Relaxed surfaces of HoRh2Ge2 (I4/mmm)

Miller indices refer to the conventional cell with roughly a = 4.1 Å, c = 10.2 Å. A slab's termination, or an adsorbate's site, needn't be the most stable one. Unless it was free, the lattice is the bulk crystal's, which may come from another functional.

A (001) slab (4 Ge, 2 Ho and 4 Rh atoms), relaxed in r2SCAN with the first 5 atoms held:
10
Lattice="4.097 0 0 0 4.097 0 0 0 24.3556" pbc="T T F"
Rh 2.048 0 10.235
Rh 0 2.048 10.235
Ge 0 0 11.555
Ho 2.048 2.048 12.801
Ge 0 0 14.047
Ho 0 0 8.142
Ge 2.048 2.048 8.74
Rh 2.048 0 15.308
Rh 0 2.048 15.308
Ge 2.048 2.048 16.604

A (001) slab (4 Ge, 2 Ho and 4 Rh atoms), relaxed in r2SCAN with the first 5 atoms held:
10
Lattice="4.097 0 0 0 4.097 0 0 0 24.3556" pbc="T T F"
Ho 0 0 6.892
Ge 2.048 2.048 7.49
Rh 2.048 0 8.985
Rh 0 2.048 8.985
Ge 0 0 10.305
Ho 2.048 2.048 11.445
Ge 0 0 12.812
Rh 2.048 0 14.056
Rh 0 2.048 14.056
Ge 2.048 2.048 15.351

A (001) slab (4 Ge, 2 Ho and 4 Rh atoms), relaxed in r2SCAN with the first 5 atoms held:
10
Lattice="4.097 0 0 0 4.097 0 0 0 24.3556" pbc="T T F"
Ge 2.048 2.048 6.501
Rh 2.048 0 7.798
Rh 0 2.048 7.798
Ge 0 0 9.059
Ho 2.048 2.048 10.305
Ge 0 0 11.518
Rh 2.048 0 12.899
Rh 0 2.048 12.899
Ge 2.048 2.048 14.382
Ho 0 0 14.966

A (001) slab with H added as an adsorbate (16 Ge, 1 H, 8 Ho and 16 Rh atoms), relaxed in r2SCAN with the first 20 atoms held:
41
Lattice="8.1939 0 0 0 8.1939 0 0 0 24.3556" pbc="T T F"
Ge 2.048 2.048 6.501
Ge 6.145 2.048 6.501
Ge 2.048 6.145 6.501
Ge 6.145 6.145 6.501
Rh 2.048 0 7.798
Rh 6.145 0 7.798
Rh 0 2.048 7.798
Rh 4.097 2.048 7.798
Rh 2.048 4.097 7.798
Rh 6.145 4.097 7.798
Rh 0 6.145 7.798
Rh 4.097 6.145 7.798
Ge 0 0 9.059
Ge 4.097 0 9.059
Ge 0 4.097 9.059
Ge 4.097 4.097 9.059
Ho 2.048 2.048 10.305
Ho 6.145 2.048 10.305
Ho 2.048 6.145 10.305
Ho 6.145 6.145 10.305
Ge 0 0.009 11.526
Ge 4.097 0.031 11.52
Ge 0 4.088 11.526
Ge 4.097 4.066 11.52
Rh 4.097 6.145 12.797
Rh 2.045 0.024 12.891
Rh 6.149 0.024 12.891
Rh 0 2.048 12.908
Rh 4.097 2.048 12.939
Rh 2.045 4.073 12.891
Rh 6.149 4.073 12.891
Rh 0 6.145 12.887
Ge 2.109 6.145 14.273
Ge 6.085 6.145 14.273
Ge 1.987 2.048 14.426
Ge 6.207 2.048 14.426
Ho 4.097 0.028 14.942
Ho 4.097 4.069 14.942
Ho 0 4.294 15.117
Ho 0 7.997 15.117
H 0 6.145 16.318

A (001) slab with H added as an adsorbate (16 Ge, 1 H, 8 Ho and 16 Rh atoms), relaxed in r2SCAN with the first 20 atoms held:
41
Lattice="8.1939 0 0 0 8.1939 0 0 0 24.3556" pbc="T T F"
Ho 0 0 6.892
Ho 4.097 0 6.892
Ho 0 4.097 6.892
Ho 4.097 4.097 6.892
Ge 2.048 2.048 7.49
Ge 6.145 2.048 7.49
Ge 2.048 6.145 7.49
Ge 6.145 6.145 7.49
Rh 2.048 0 8.985
Rh 6.145 0 8.985
Rh 0 2.048 8.985
Rh 4.097 2.048 8.985
Rh 2.048 4.097 8.985
Rh 6.145 4.097 8.985
Rh 0 6.145 8.985
Rh 4.097 6.145 8.985
Ge 0 0 10.305
Ge 4.097 0 10.305
Ge 0 4.097 10.305
Ge 4.097 4.097 10.305
Ho 6.145 2.048 11.41
Ho 2.048 6.145 11.41
Ho 2.048 2.048 11.458
Ho 6.145 6.145 11.463
Ge 0.007 0.007 12.816
Ge 4.09 0.007 12.816
Ge 0.007 4.09 12.816
Ge 4.09 4.09 12.816
Rh 6.145 0.011 14.052
Rh 4.114 2.048 14.072
Rh 8.177 2.048 14.072
Rh 2.048 4.114 14.072
Rh 6.145 4.086 14.052
Rh 0.011 6.145 14.052
Rh 4.086 6.145 14.052
Rh 2.048 8.177 14.072
Ge 6.145 6.145 15.333
Ge 2.048 2.048 15.36
Ge 6.145 2.048 15.383
Ge 2.048 6.145 15.383
H 2.048 2.048 16.899

A (001) slab with CO added as an adsorbate (1 C, 16 Ge, 8 Ho, 1 O and 16 Rh atoms), relaxed in r2SCAN with the first 20 atoms held:
42
Lattice="8.1939 0 0 0 8.1939 0 0 0 24.3556" pbc="T T F"
Ge 2.048 2.048 6.501
Ge 6.145 2.048 6.501
Ge 2.048 6.145 6.501
Ge 6.145 6.145 6.501
Rh 2.048 0 7.798
Rh 6.145 0 7.798
Rh 0 2.048 7.798
Rh 4.097 2.048 7.798
Rh 2.048 4.097 7.798
Rh 6.145 4.097 7.798
Rh 0 6.145 7.798
Rh 4.097 6.145 7.798
Ge 0 0 9.059
Ge 4.097 0 9.059
Ge 0 4.097 9.059
Ge 4.097 4.097 9.059
Ho 2.048 2.048 10.305
Ho 6.145 2.048 10.305
Ho 2.048 6.145 10.305
Ho 6.145 6.145 10.305
Ge 8.136 4.135 11.54
Ge 4.152 4.16 11.526
Ge 4.133 8.138 11.55
Ge 8.169 8.174 11.541
Rh 4.21 2.064 12.767
Rh 2.05 4.219 12.755
Rh 8.13 2.066 12.855
Rh 0.004 6.153 12.945
Rh 2.05 8.124 12.867
Rh 6.144 4.12 12.95
Rh 4.093 6.141 12.992
Rh 6.156 8.188 12.962
Ge 2.11 2.082 13.885
Ge 6.117 2.084 14.414
Ge 6.171 6.117 14.464
Ge 2.014 6.163 14.478
Ho 4.072 0.063 14.988
Ho 0.027 0.179 15.138
Ho 0.161 3.866 15.213
Ho 3.844 3.901 15.2
C 2.118 2.512 15.927
O 0.925 1.972 16.34

A (001) slab with CO added as an adsorbate (1 C, 16 Ge, 8 Ho, 1 O and 16 Rh atoms), relaxed in r2SCAN with the first 20 atoms held:
42
Lattice="8.1939 0 0 0 8.1939 0 0 0 24.3556" pbc="T T F"
Ge 2.048 2.048 6.501
Ge 6.145 2.048 6.501
Ge 2.048 6.145 6.501
Ge 6.145 6.145 6.501
Rh 2.048 0 7.798
Rh 6.145 0 7.798
Rh 0 2.048 7.798
Rh 4.097 2.048 7.798
Rh 2.048 4.097 7.798
Rh 6.145 4.097 7.798
Rh 0 6.145 7.798
Rh 4.097 6.145 7.798
Ge 0 0 9.059
Ge 4.097 0 9.059
Ge 0 4.097 9.059
Ge 4.097 4.097 9.059
Ho 2.048 2.048 10.305
Ho 6.145 2.048 10.305
Ho 2.048 6.145 10.305
Ho 6.145 6.145 10.305
Ge 0 4.132 11.524
Ge 4.097 4.11 11.525
Ge 0 8.154 11.519
Ge 4.097 8.178 11.526
Rh 0 2.047 12.772
Rh 4.097 2.046 12.86
Rh 2.041 4.1 12.895
Rh 6.152 4.1 12.894
Rh 0 6.142 12.89
Rh 4.097 6.145 12.914
Rh 2.039 8.185 12.889
Rh 6.155 8.185 12.888
Ge 2.035 2.041 14.303
Ge 6.159 2.041 14.302
Ge 2.003 6.148 14.394
Ge 6.191 6.148 14.393
Ho 4.097 4.122 14.919
Ho 4.097 8.173 14.934
Ho 0 0.141 15.14
Ho 0 3.992 15.121
C 0 1.939 16.653
O 0 2.98 17.268

A (001) slab with CO added as an adsorbate (1 C, 16 Ge, 8 Ho, 1 O and 16 Rh atoms), relaxed in r2SCAN with the first 20 atoms held:
42
Lattice="8.1939 0 0 0 8.1939 0 0 0 24.3556" pbc="T T F"
Ge 2.048 2.048 6.501
Ge 6.145 2.048 6.501
Ge 2.048 6.145 6.501
Ge 6.145 6.145 6.501
Rh 2.048 0 7.798
Rh 6.145 0 7.798
Rh 0 2.048 7.798
Rh 4.097 2.048 7.798
Rh 2.048 4.097 7.798
Rh 6.145 4.097 7.798
Rh 0 6.145 7.798
Rh 4.097 6.145 7.798
Ge 0 0 9.059
Ge 4.097 0 9.059
Ge 0 4.097 9.059
Ge 4.097 4.097 9.059
Ho 2.048 2.048 10.305
Ho 6.145 2.048 10.305
Ho 2.048 6.145 10.305
Ho 6.145 6.145 10.305
Ge 4.165 4.121 11.536
Ge 8.124 4.14 11.547
Ge 4.165 8.17 11.536
Ge 8.124 8.151 11.547
Rh 4.192 2.048 12.834
Rh 8.09 2.048 12.807
Rh 2.056 4.224 12.759
Rh 2.056 8.067 12.759
Rh 4.096 6.145 12.926
Rh 6.14 4.119 12.992
Rh 0.008 6.145 12.992
Rh 6.14 8.172 12.992
Ge 2.026 2.048 13.821
Ge 6.171 2.048 14.438
Ge 2.081 6.145 14.477
Ge 6.113 6.145 14.474
Ho 0.152 0.137 15.08
Ho 0.152 3.96 15.08
Ho 3.906 0.26 15.201
Ho 3.906 3.837 15.201
C 1.946 2.048 15.821
O 3.25 2.048 16.403

A (001) slab with CO added as an adsorbate (1 C, 16 Ge, 8 Ho, 1 O and 16 Rh atoms), relaxed in r2SCAN with the first 20 atoms held:
42
Lattice="8.1939 0 0 0 8.1939 0 0 0 24.3556" pbc="T T F"
Ge 2.048 2.048 6.501
Ge 6.145 2.048 6.501
Ge 2.048 6.145 6.501
Ge 6.145 6.145 6.501
Rh 2.048 0 7.798
Rh 6.145 0 7.798
Rh 0 2.048 7.798
Rh 4.097 2.048 7.798
Rh 2.048 4.097 7.798
Rh 6.145 4.097 7.798
Rh 0 6.145 7.798
Rh 4.097 6.145 7.798
Ge 0 0 9.059
Ge 4.097 0 9.059
Ge 0 4.097 9.059
Ge 4.097 4.097 9.059
Ho 2.048 2.048 10.305
Ho 6.145 2.048 10.305
Ho 2.048 6.145 10.305
Ho 6.145 6.145 10.305
Ge 4.098 4.099 11.518
Ge 8.193 4.099 11.52
Ge 4.098 8.192 11.52
Ge 8.193 8.192 11.518
Rh 2.049 0 12.89
Rh 6.144 0 12.893
Rh 0 2.048 12.889
Rh 4.097 2.049 12.902
Rh 2.05 4.097 12.903
Rh 6.144 4.096 12.905
Rh 0 6.143 12.894
Rh 4.097 6.144 12.906
Ge 2.041 2.041 14.367
Ge 6.153 2.04 14.37
Ge 2.039 6.154 14.371
Ge 6.155 6.155 14.374
Ho -0.001 4.095 14.966
Ho 4.099 4.1 14.955
Ho 4.096 8.193 14.966
Ho 0.006 0.01 15.058
C 0.116 0.203 17.51
O 0.175 0.306 18.645

A (001) slab (16 Ge, 8 Ho and 16 Rh atoms), relaxed in r2SCAN with the first 20 atoms held:
40
Lattice="8.1939 0 0 0 8.1939 0 0 0 24.3556" pbc="T T F"
Ge 2.048 2.048 6.501
Ge 6.145 2.048 6.501
Ge 2.048 6.145 6.501
Ge 6.145 6.145 6.501
Rh 2.048 0 7.798
Rh 6.145 0 7.798
Rh 0 2.048 7.798
Rh 4.097 2.048 7.798
Rh 2.048 4.097 7.798
Rh 6.145 4.097 7.798
Rh 0 6.145 7.798
Rh 4.097 6.145 7.798
Ge 0 0 9.059
Ge 4.097 0 9.059
Ge 0 4.097 9.059
Ge 4.097 4.097 9.059
Ho 2.048 2.048 10.305
Ho 6.145 2.048 10.305
Ho 2.048 6.145 10.305
Ho 6.145 6.145 10.305
Ge 0 0 11.518
Ge 4.097 0 11.518
Ge 0 4.097 11.518
Ge 4.097 4.098 11.518
Rh 2.048 0.001 12.902
Rh 6.145 0.001 12.901
Rh 0 2.049 12.9
Rh 4.097 2.049 12.9
Rh 2.048 4.098 12.899
Rh 6.146 4.098 12.899
Rh 0 6.146 12.9
Rh 4.097 6.146 12.9
Ge 2.049 2.05 14.383
Ge 6.145 2.05 14.382
Ge 2.049 6.145 14.383
Ge 6.145 6.145 14.383
Ho 0 0.001 14.967
Ho 4.097 0.001 14.967
Ho 0 4.097 14.969
Ho 4.097 4.097 14.968
